Relaxed surfaces of Ni4Ta2O9 (P-3c1)

Miller indices refer to the conventional cell with roughly a = 5.2 Å, c = 14.2 Å. A slab's termination, or an adsorbate's site, needn't be the most stable one. Unless it was free, the lattice is the bulk crystal's, which may come from another functional.

A (01-14) slab (32 Ni, 72 O and 16 Ta atoms), relaxed in r2SCAN+U:
120
Lattice="5.1046 0 0 0 22.6122 0 0 0 25.9781" pbc="T T F"
O 2 10.182 7.389
O 2.966 21.403 7.39
O 1.452 17.869 7.473
Ni 2.497 19.427 7.814
Ni 2.11 8.393 7.856
O 0.683 7.171 8.031
O 4.64 4.083 8.064
O 0.839 15.276 8.308
O 4.234 11.818 8.365
Ni 0.01 13.606 8.41
O 4.2 18.78 8.418
O 0.854 0.5 8.539
Ni 5.072 2.187 8.455
Ta 0.159 17.175 8.605
Ta 0.321 5.53 8.891
Ta 2.626 11.074 8.887
Ta 2.481 22.205 8.914
O 1.619 12.668 9.124
O 3.459 1.376 9.217
O 3.544 16.274 9.224
O 3.295 8.934 9.315
Ni 2.49 14.664 9.32
O 1.963 4.901 9.421
O 1.71 20.393 9.457
Ni 2.59 3.017 9.737
Ni 5.052 8.269 10.009
Ni 5.016 19.668 10.021
O 1.041 9.988 10.122
O 4.274 13.734 10.212
O 3.976 21.408 10.188
O 0.734 2.583 10.283
O 4.391 6.209 10.315
Ni 0 11.754 10.337
O 0.855 17.685 10.288
Ni 5.09 0.426 10.487
O 3.288 10.992 10.896
Ni 2.653 17.006 10.896
O 1.598 7.424 11.086
O 1.714 15.056 11.144
O 1.771 22.39 11.094
Ni 2.628 5.617 11.18
O 3.481 18.844 11.198
Ta 2.502 9.119 11.292
O 3.425 3.725 11.378
Ta 2.509 20.48 11.434
Ta 0.014 14.523 11.722
O 4.221 8.477 11.929
Ta 0.05 3.128 12.001
O 4.181 16.112 12.031
O 0.822 19.847 12.028
O 0.737 12.474 12.068
O 0.981 4.8 12.192
Ni 0.035 17.936 12.178
O 4.379 1.217 12.275
Ni 0.042 6.604 12.271
Ni 2.537 11.8 12.628
Ni 2.55 0.447 12.832
O 1.74 9.745 12.914
O 3.598 13.498 12.914
O 1.798 17.193 12.94
O 3.309 21.121 13.04
O 1.509 2.204 13.065
O 3.366 5.956 13.066
Ni 2.557 15.255 13.148
Ni 2.57 3.902 13.352
Ni 5.064 9.097 13.709
O 0.728 14.485 13.705
O 4.125 10.901 13.787
Ni 5.073 20.378 13.802
O 4.37 3.227 13.912
O 0.926 22.202 13.949
Ta 5.056 12.573 13.978
O 4.285 18.467 13.952
O 0.886 7.224 14.051
Ta 5.093 1.178 14.257
Ta 2.598 17.834 14.546
O 1.681 11.976 14.602
Ta 2.604 6.582 14.688
O 3.393 0.645 14.836
Ni 2.478 10.084 14.799
O 1.626 19.47 14.782
O 3.508 8.277 14.894
O 3.336 15.924 14.886
O 1.819 4.71 15.084
Ni 2.454 21.308 15.083
Ni 0.017 15.275 15.492
Ni 0.002 3.947 15.642
O 0.716 9.493 15.665
O 4.373 13.118 15.697
O 4.252 20.629 15.692
O 0.833 1.968 15.768
O 1.131 16.906 15.792
O 4.066 5.713 15.858
Ni 0.055 7.433 15.971
Ni 0.091 18.645 15.958
Ni 2.517 12.684 16.242
O 3.397 17.921 16.523
O 3.143 10.801 16.559
Ni 2.616 1.038 16.66
O 1.812 6.767 16.665
O 1.647 14.325 16.762
O 1.563 22.04 16.756
O 3.487 3.032 16.856
Ta 2.481 4.627 17.093
Ta 4.785 10.172 17.089
Ta 2.626 16.109 17.065
O 4.253 15.201 17.44
Ta 4.948 21.139 17.375
Ni 0.035 13.514 17.524
Ni 5.096 2.096 17.571
O 0.872 3.883 17.615
O 0.907 19.533 17.562
O 4.268 0.425 17.672
O 4.423 8.53 17.948
O 0.467 11.618 17.915
Ni 2.997 7.308 18.124
Ni 2.61 18.886 18.166
O 3.655 20.445 18.507
O 3.107 5.519 18.59
O 2.141 16.91 18.589
